Relaxed structures from a DFT study of an adlayer of NH2 on Ni(111)

They can include metastable forms and reference structures, such as a clean host or a free molecule. Learned potentials proposed many of the starting structures, and made any amorphous part.

A slab (H24N12Ni64, net moment 37.7 μB), relaxed in rev-vdW-DF2 with the first 32 atoms held:
100
Lattice="9.8909 0 0 -4.9455 8.5658 0 0 0 22.5" pbc="T T F"
Ni 0 0 6
Ni 2.473 0 6
Ni 4.946 0 6
Ni 7.418 0 6
Ni -1.236 2.141 6
Ni 1.236 2.141 6
Ni 3.709 2.141 6
Ni 6.182 2.141 6
Ni -2.473 4.283 6
Ni 0 4.283 6
Ni 2.473 4.283 6
Ni 4.946 4.283 6
Ni -3.709 6.424 6
Ni -1.236 6.424 6
Ni 1.236 6.424 6
Ni 3.709 6.424 6
Ni 0 1.428 8.019
Ni 2.473 1.428 8.019
Ni 4.946 1.428 8.019
Ni 7.418 1.428 8.019
Ni -1.236 3.569 8.019
Ni 1.236 3.569 8.019
Ni 3.709 3.569 8.019
Ni 6.182 3.569 8.019
Ni -2.473 5.71 8.019
Ni 0 5.71 8.019
Ni 2.473 5.71 8.019
Ni 4.946 5.71 8.019
Ni -3.709 7.852 8.019
Ni -1.236 7.852 8.019
Ni 1.236 7.852 8.019
Ni 3.709 7.852 8.019
Ni 6.162 0.709 9.995
Ni 8.681 0.731 10.011
Ni 2.465 2.818 10.036
Ni 4.933 2.879 9.999
Ni 7.451 2.872 10.016
Ni 1.228 4.967 10.024
Ni 6.172 4.979 10.037
Ni 0.032 7.15 10.024
Ni 2.498 7.117 9.993
Ni 4.942 7.118 10.036
Ni -2.46 7.154 10.021
Ni 1.24 0.719 10.095
Ni 3.71 0.686 10.058
Ni 0.012 2.859 10.116
Ni -1.228 5.005 10.061
Ni 3.709 5.004 10.092
Ni 6.184 2.145 11.896
Ni 2.464 8.548 11.868
Ni 3.755 2.119 11.977
Ni 2.476 4.2 11.988
Ni -3.672 6.429 11.96
Ni 1.293 6.395 11.965
Ni -1.143 6.5 11.99
Ni 4.947 8.485 12.018
Ni 2.413 0.026 12.184
Ni 8.616 2.075 12.2
Ni 4.876 4.289 12.198
Ni -2.477 4.383 12.159
Ni -0.038 4.36 12.19
Ni 5.024 0.026 12.31
Ni 1.208 2.131 12.332
Ni 3.666 6.435 12.345
N 7.282 2.861 13.139
N -2.934 5.658 13.524
N 4.617 1.424 13.551
N -0.145 1.816 13.649
N 2.146 3.226 13.592
N 2.228 6.231 13.629
N -0.452 7.301 13.575
N 4.547 7.516 13.647
H -2.169 6.09 14.047
N 2.307 0.139 14.145
H 5.381 1.873 14.056
H 2.937 2.825 14.095
H 6.226 5.139 14.112
H 2.259 5.325 14.105
H 0.331 6.881 14.075
H 5.259 6.957 14.125
H -0.125 0.926 14.152
H 3.93 0.987 14.203
H 7.238 2.934 14.168
H 1.409 3.562 14.239
N -0.206 4.43 14.163
N 4.812 4.355 14.159
H -1.139 7.77 14.203
H -0.176 2.662 14.265
H 2.266 6.986 14.328
H 3.87 7.847 14.348
H 1.85 0.991 14.483
H -1.184 4.524 14.454
H 4.136 5.02 14.548
H 7.162 0.81 14.586
H 4.61 3.465 14.623
H 0.267 5.214 14.621
H -3.185 7.94 14.553
N 7.214 0.297 15.475
H 6.258 0.227 15.833
H 7.748 0.869 16.134

A slab (H26N13Ni64, net moment 36.1 μB), relaxed in rev-vdW-DF2 with the first 32 atoms held:
103
Lattice="9.8909 0 0 -4.9455 8.5658 0 0 0 22.5" pbc="T T F"
Ni 0 0 6
Ni 2.473 0 6
Ni 4.946 0 6
Ni 7.418 0 6
Ni -1.236 2.141 6
Ni 1.236 2.141 6
Ni 3.709 2.141 6
Ni 6.182 2.141 6
Ni -2.473 4.283 6
Ni 0 4.283 6
Ni 2.473 4.283 6
Ni 4.946 4.283 6
Ni -3.709 6.424 6
Ni -1.236 6.424 6
Ni 1.236 6.424 6
Ni 3.709 6.424 6
Ni 0 1.428 8.019
Ni 2.473 1.428 8.019
Ni 4.946 1.428 8.019
Ni 7.418 1.428 8.019
Ni -1.236 3.569 8.019
Ni 1.236 3.569 8.019
Ni 3.709 3.569 8.019
Ni 6.182 3.569 8.019
Ni -2.473 5.71 8.019
Ni 0 5.71 8.019
Ni 2.473 5.71 8.019
Ni 4.946 5.71 8.019
Ni -3.709 7.852 8.019
Ni -1.236 7.852 8.019
Ni 1.236 7.852 8.019
Ni 3.709 7.852 8.019
Ni 3.679 0.692 10.008
Ni 8.667 0.711 10.045
Ni 0.039 2.869 10.013
Ni 7.432 2.868 10.034
Ni -1.239 4.968 10.002
Ni 1.248 4.983 10.043
Ni -2.499 7.096 9.982
Ni 4.962 7.116 10.03
Ni 0.004 7.158 9.97
Ni 2.499 7.161 10.02
Ni 1.227 0.73 10.091
Ni 6.207 0.696 10.058
Ni 4.939 2.84 10.067
Ni 2.459 2.861 10.119
Ni 3.711 4.962 10.062
Ni 6.147 4.993 10.099
Ni -1.038 2.133 11.946
Ni -1.238 6.405 11.891
Ni 1.24 6.545 11.921
Ni 3.648 1.993 12.019
Ni 6.233 2.155 11.989
Ni 3.753 6.395 11.964
Ni -2.546 8.35 11.976
Ni 4.994 8.458 12.05
Ni 4.925 0.005 12.055
Ni 7.341 4.365 12.056
Ni 0.008 4.248 12.18
Ni 4.934 4.17 12.242
Ni 2.503 4.285 12.263
Ni 7.474 0.087 12.374
Ni 1.387 1.837 12.973
N 0.03 5.844 13.097
Ni 6.043 6.176 13.285
N 2.915 5.696 13.501
N 4.196 0.928 13.562
N 6.84 1.414 13.629
N -0.601 3.064 13.577
N 3.95 8.392 13.593
N -2.679 7.559 13.664
N 2.198 3.289 13.786
N -2.619 4.857 13.934
H 2.091 6.157 13.903
H -1.434 3.518 13.977
H 3.397 0.595 14.093
H 4.676 1.612 14.147
H 7.633 1.85 14.108
N 4.799 3.644 14.119
H 0.048 5.83 14.13
H -1.804 7.221 14.089
H 9.004 0.64 14.201
H 3.179 3.199 14.198
H 3.954 7.548 14.173
H 6.294 0.907 14.334
H 0.022 2.767 14.336
H 5.611 3.058 14.342
H 3.597 5.562 14.263
H -3.126 8.279 14.319
H -1.829 5.334 14.384
H 1.595 3.792 14.454
H 6.778 4.31 14.645
H 4.825 4.441 14.764
N 1.295 1.141 14.891
H 0.532 7.738 15.021
N 5.233 6.399 15.096
H 0.4 1.192 15.397
H 5.418 7.356 15.433
H 1.948 1.663 15.488
H 5.805 5.836 15.743
N 0.988 7.924 15.921
H 1.794 7.298 16.004
H 0.327 7.683 16.663

A slab (H26N13Ni64, net moment 37.1 μB), relaxed in rev-vdW-DF2 with the first 32 atoms held:
103
Lattice="9.8909 0 0 -4.9455 8.5658 0 0 0 22.5" pbc="T T F"
Ni 0 0 6
Ni 2.473 0 6
Ni 4.946 0 6
Ni 7.418 0 6
Ni -1.236 2.141 6
Ni 1.236 2.141 6
Ni 3.709 2.141 6
Ni 6.182 2.141 6
Ni -2.473 4.283 6
Ni 0 4.283 6
Ni 2.473 4.283 6
Ni 4.946 4.283 6
Ni -3.709 6.424 6
Ni -1.236 6.424 6
Ni 1.236 6.424 6
Ni 3.709 6.424 6
Ni 0 1.428 8.019
Ni 2.473 1.428 8.019
Ni 4.946 1.428 8.019
Ni 7.418 1.428 8.019
Ni -1.236 3.569 8.019
Ni 1.236 3.569 8.019
Ni 3.709 3.569 8.019
Ni 6.182 3.569 8.019
Ni -2.473 5.71 8.019
Ni 0 5.71 8.019
Ni 2.473 5.71 8.019
Ni 4.946 5.71 8.019
Ni -3.709 7.852 8.019
Ni -1.236 7.852 8.019
Ni 1.236 7.852 8.019
Ni 3.709 7.852 8.019
Ni 7.429 2.837 9.948
Ni 1.242 0.738 10.043
Ni 8.662 0.674 9.998
Ni 4.939 2.818 10.014
Ni 0.058 2.879 9.993
Ni -1.216 4.994 9.997
Ni 3.679 4.973 10.01
Ni 6.163 5.023 9.998
Ni -2.485 7.135 10.034
Ni 2.462 7.146 10.021
Ni 4.969 7.12 10.039
Ni -0.018 7.157 10.048
Ni 3.717 0.726 10.135
Ni 6.185 0.665 10.074
Ni 1.251 4.985 10.119
Ni 2.483 2.848 10.275
Ni -1.153 2.129 11.83
Ni 6.256 2.117 11.928
Ni 4.964 4.272 11.913
Ni 7.346 4.266 11.853
Ni 3.697 6.42 11.927
Ni -1.308 6.375 11.992
Ni 1.189 6.479 12.007
Ni -4.891 8.545 12.007
Ni -2.526 8.539 12.007
Ni -0.114 4.294 12.22
Ni 7.542 0.11 12.328
Ni 3.743 2.111 12.429
Ni -0.01 8.517 12.372
Ni 2.449 4.347 12.459
Ni 6.124 6.223 12.786
Ni 1.285 2.024 13.254
N -0.371 2.822 13.269
N 4.703 3.381 13.505
N 6.894 1.551 13.646
N -0.914 5.363 13.62
N 3.178 5.705 13.577
N -2.907 7.651 13.611
N 4.024 8.371 13.629
N 0.897 7.374 13.73
N 4.073 0.919 13.844
H 5.548 2.935 13.893
H 7.674 1.992 14.131
N 1.941 3.557 14.097
H -1.672 4.886 14.12
H 2.433 6.166 14.107
H -2.098 7.235 14.096
H -0.757 3.026 14.209
H 4.014 5.528 14.18
H 4.198 7.514 14.156
H 1.664 7.84 14.229
H 3.279 0.478 14.303
H 9.115 0.597 14.254
H 6.335 1.055 14.346
H 4.23 3.891 14.253
H -0.173 5.593 14.291
H -3.477 8.205 14.297
H 0.124 7.264 14.394
H 4.653 1.351 14.573
H 1.198 4.08 14.58
N 5.809 5.598 14.603
H 6.231 4.672 14.734
H 2.677 3.381 14.793
N 1.168 1.205 15.083
H 6.276 6.219 15.278
H 1.98 1.52 15.637
H 0.377 1.65 15.573
N -1.628 3.163 16.425
H 7.465 3.805 16.428
H 7.947 2.303 16.882
H -0.921 3.576 17.039

A slab (H26N13Ni64, net moment 36.2 μB), relaxed in rev-vdW-DF2 with the first 32 atoms held:
103
Lattice="9.8909 0 0 -4.9455 8.5658 0 0 0 22.5" pbc="T T F"
Ni 0 0 6
Ni 2.473 0 6
Ni 4.946 0 6
Ni 7.418 0 6
Ni -1.236 2.141 6
Ni 1.236 2.141 6
Ni 3.709 2.141 6
Ni 6.182 2.141 6
Ni -2.473 4.283 6
Ni 0 4.283 6
Ni 2.473 4.283 6
Ni 4.946 4.283 6
Ni -3.709 6.424 6
Ni -1.236 6.424 6
Ni 1.236 6.424 6
Ni 3.709 6.424 6
Ni 0 1.428 8.019
Ni 2.473 1.428 8.019
Ni 4.946 1.428 8.019
Ni 7.418 1.428 8.019
Ni -1.236 3.569 8.019
Ni 1.236 3.569 8.019
Ni 3.709 3.569 8.019
Ni 6.182 3.569 8.019
Ni -2.473 5.71 8.019
Ni 0 5.71 8.019
Ni 2.473 5.71 8.019
Ni 4.946 5.71 8.019
Ni -3.709 7.852 8.019
Ni -1.236 7.852 8.019
Ni 1.236 7.852 8.019
Ni 3.709 7.852 8.019
Ni 3.711 0.69 10.045
Ni 8.668 0.682 10
Ni 4.932 2.846 10.044
Ni 7.422 2.842 9.957
Ni 0.053 2.879 9.99
Ni -1.218 4.984 10.007
Ni 6.147 5.01 10.025
Ni -2.483 7.103 10.022
Ni 2.481 7.148 10.047
Ni 4.973 7.133 10.024
Ni 1.26 0.732 10.06
Ni 6.187 0.676 10.075
Ni 2.463 2.87 10.102
Ni 1.249 5.002 10.111
Ni 3.705 4.97 10.071
Ni -0.015 7.151 10.054
Ni -1.147 2.152 11.837
Ni 6.226 2.162 11.942
Ni 7.34 4.298 11.881
Ni 3.634 2.046 12.008
Ni -1.31 6.327 12.013
Ni 3.804 6.43 11.959
Ni 1.188 6.499 12.018
Ni -2.485 8.42 12.006
Ni -4.85 8.559 12.014
Ni 5.024 4.26 12.142
Ni -0.072 4.275 12.224
Ni 7.55 0.114 12.318
Ni 2.499 4.306 12.316
Ni 4.946 0.022 12.357
Ni 1.353 1.952 13.204
Ni 6.098 6.42 13.161
N -0.275 2.791 13.266
N 3.163 5.632 13.506
N 6.91 1.466 13.583
N -0.881 5.284 13.644
N 4.014 8.417 13.57
N 4.13 1.278 13.656
N 0.848 7.401 13.723
N -2.568 7.664 13.709
H 6.003 3.107 14.016
N 2.199 3.448 13.953
N 5.371 3.918 14.028
H 2.433 6.117 14.041
H 9.047 0.699 14.132
H 7.649 1.932 14.115
H 3.829 5.168 14.134
H -1.769 7.186 14.141
H 6.234 1.07 14.245
H 4.631 2.001 14.187
H -0.644 2.96 14.221
H -1.601 4.757 14.153
H 4.232 7.6 14.194
H 3.428 0.865 14.268
H -0.128 5.506 14.306
H 1.605 7.843 14.254
H 5.971 4.654 14.425
H 0.091 7.212 14.386
H -2.992 8.362 14.388
H 3.09 3.318 14.457
H 1.555 3.978 14.557
N 1.319 1.19 15.048
N 5.399 6.555 14.997
H 0.374 1.068 15.434
H 5.203 5.707 15.541
H -3.917 7.154 15.599
H 1.767 1.855 15.691
H 6.953 3.413 16.093
N 7.947 3.206 16.239
H -1.556 3.998 16.758
H 7.992 2.398 16.866

A slab (H26N13Ni64, net moment 37.1 μB), relaxed in rev-vdW-DF2 with the first 32 atoms held:
103
Lattice="9.8909 0 0 -4.9455 8.5658 0 0 0 22.5" pbc="T T F"
Ni 0 0 6
Ni 2.473 0 6
Ni 4.946 0 6
Ni 7.418 0 6
Ni -1.236 2.141 6
Ni 1.236 2.141 6
Ni 3.709 2.141 6
Ni 6.182 2.141 6
Ni -2.473 4.283 6
Ni 0 4.283 6
Ni 2.473 4.283 6
Ni 4.946 4.283 6
Ni -3.709 6.424 6
Ni -1.236 6.424 6
Ni 1.236 6.424 6
Ni 3.709 6.424 6
Ni 0 1.428 8.019
Ni 2.473 1.428 8.019
Ni 4.946 1.428 8.019
Ni 7.418 1.428 8.019
Ni -1.236 3.569 8.019
Ni 1.236 3.569 8.019
Ni 3.709 3.569 8.019
Ni 6.182 3.569 8.019
Ni -2.473 5.71 8.019
Ni 0 5.71 8.019
Ni 2.473 5.71 8.019
Ni 4.946 5.71 8.019
Ni -3.709 7.852 8.019
Ni -1.236 7.852 8.019
Ni 1.236 7.852 8.019
Ni 3.709 7.852 8.019
Ni 7.429 2.837 9.948
Ni 1.242 0.738 10.043
Ni 8.662 0.674 9.998
Ni 4.939 2.818 10.014
Ni 0.058 2.879 9.993
Ni -1.216 4.994 9.997
Ni 3.679 4.973 10.01
Ni 6.163 5.023 9.998
Ni -2.485 7.134 10.034
Ni 2.462 7.146 10.021
Ni 4.969 7.12 10.039
Ni -0.019 7.157 10.048
Ni 3.717 0.726 10.135
Ni 6.184 0.665 10.074
Ni 1.251 4.985 10.119
Ni 2.483 2.848 10.275
Ni -1.153 2.129 11.83
Ni 6.256 2.117 11.928
Ni 4.964 4.271 11.913
Ni 7.346 4.266 11.853
Ni 3.697 6.42 11.927
Ni -1.308 6.374 11.993
Ni 1.188 6.479 12.007
Ni -4.891 8.545 12.007
Ni -2.526 8.539 12.007
Ni -0.115 4.294 12.221
Ni 7.542 0.11 12.328
Ni 3.743 2.111 12.428
Ni -0.01 8.517 12.372
Ni 2.449 4.347 12.458
Ni 6.123 6.223 12.785
Ni 1.285 2.023 13.252
N -0.371 2.821 13.268
N 4.703 3.38 13.505
N 6.893 1.55 13.646
N -0.914 5.362 13.622
N 3.178 5.705 13.577
N -2.907 7.651 13.611
N 4.024 8.371 13.629
N 0.896 7.373 13.729
N 4.073 0.919 13.844
H 5.548 2.935 13.892
H 7.674 1.989 14.132
N 1.941 3.556 14.095
H -1.672 4.886 14.122
H 2.432 6.165 14.107
H -2.1 7.234 14.097
H -0.758 3.024 14.209
H 4.014 5.528 14.18
H 4.197 7.514 14.156
H 1.664 7.84 14.228
H 3.28 0.476 14.302
H 9.116 0.596 14.255
H 6.335 1.054 14.345
H 4.231 3.892 14.254
H -0.173 5.593 14.292
H -3.478 8.205 14.297
H 0.124 7.264 14.394
H 4.653 1.35 14.574
H 1.199 4.079 14.579
N 5.808 5.598 14.603
H 6.235 4.673 14.732
H 2.678 3.38 14.791
N 1.168 1.206 15.083
H 6.274 6.22 15.277
H 1.983 1.518 15.634
H 0.381 1.656 15.573
N -1.628 3.143 16.425
H 7.407 3.706 16.427
H 8.038 2.271 16.914
H -0.953 3.64 17.012

A slab (H26N13Ni64, net moment 38.1 μB), relaxed in rev-vdW-DF2 with the first 32 atoms held:
103
Lattice="9.8909 0 0 -4.9455 8.5658 0 0 0 22.5" pbc="T T F"
Ni 0 0 6
Ni 2.473 0 6
Ni 4.946 0 6
Ni 7.418 0 6
Ni -1.236 2.141 6
Ni 1.236 2.141 6
Ni 3.709 2.141 6
Ni 6.182 2.141 6
Ni -2.473 4.283 6
Ni 0 4.283 6
Ni 2.473 4.283 6
Ni 4.946 4.283 6
Ni -3.709 6.424 6
Ni -1.236 6.424 6
Ni 1.236 6.424 6
Ni 3.709 6.424 6
Ni 0 1.428 8.019
Ni 2.473 1.428 8.019
Ni 4.946 1.428 8.019
Ni 7.418 1.428 8.019
Ni -1.236 3.569 8.019
Ni 1.236 3.569 8.019
Ni 3.709 3.569 8.019
Ni 6.182 3.569 8.019
Ni -2.473 5.71 8.019
Ni 0 5.71 8.019
Ni 2.473 5.71 8.019
Ni 4.946 5.71 8.019
Ni -3.709 7.852 8.019
Ni -1.236 7.852 8.019
Ni 1.236 7.852 8.019
Ni 3.709 7.852 8.019
Ni 3.691 0.675 10.014
Ni 8.669 0.703 10.049
Ni 2.468 2.844 10.024
Ni 4.963 2.809 10.021
Ni 0.044 2.874 10.05
Ni 7.43 2.876 10.049
Ni 3.686 4.982 9.968
Ni 6.171 5.001 10.032
Ni -2.469 7.099 10.039
Ni 0.026 7.162 10.032
Ni 2.505 7.166 10.017
Ni 4.992 7.151 10.011
Ni 1.257 0.73 10.108
Ni 6.217 0.7 10.086
Ni -1.246 4.981 10.057
Ni 1.209 5.018 10.063
Ni -1.134 2.105 11.937
Ni 4.852 4.183 11.936
Ni 3.773 6.407 11.915
Ni 3.631 2.053 11.972
Ni 2.402 4.239 11.99
Ni -1.144 6.415 11.985
Ni 1.346 6.53 12.006
Ni 4.891 0.054 12.088
Ni 6.246 2.175 12.052
Ni 7.243 4.46 12.131
Ni -2.542 8.351 12.072
Ni -4.878 8.536 12.062
Ni -0.088 4.25 12.247
Ni 7.5 0.028 12.695
Ni 1.452 2.057 13.001
N 4.41 5.35 13.252
N 4.167 1.144 13.576
N -0.711 2.982 13.573
N -0.429 5.614 13.566
Ni 5.909 6.279 13.636
N 9.109 0.03 13.694
N 6.784 1.498 13.75
N 2.156 3.697 13.769
N 1.813 7.173 13.803
N -2.615 7.556 13.821
H 4.69 1.889 14.044
H -1.534 3.447 13.986
H 3.821 5.075 14.047
H 0.421 6 13.992
N 6.809 4.604 14.07
H -1.702 7.213 14.133
H 3.342 0.94 14.152
H 9.201 0.93 14.169
H 7.527 1.933 14.299
H -0.047 2.717 14.321
H 1.471 4.199 14.347
H -1.034 5.236 14.294
H 6.113 1.061 14.39
H 2.972 3.466 14.352
H 6.082 3.944 14.368
H 2.557 6.769 14.382
H 1.128 7.616 14.43
H 4.292 7.834 14.402
H -2.89 8.336 14.449
N 1.494 1.419 14.949
H -2.557 4.852 14.922
H 0.711 0.886 15.35
N 5.144 6.656 15.419
H 1.619 2.214 15.587
H 4.918 5.747 15.843
H -4.006 7.053 16.013
H 3.704 2.105 16.242
N 4.303 2.935 16.326
H 5.234 2.599 16.586
H 3.957 3.468 17.128
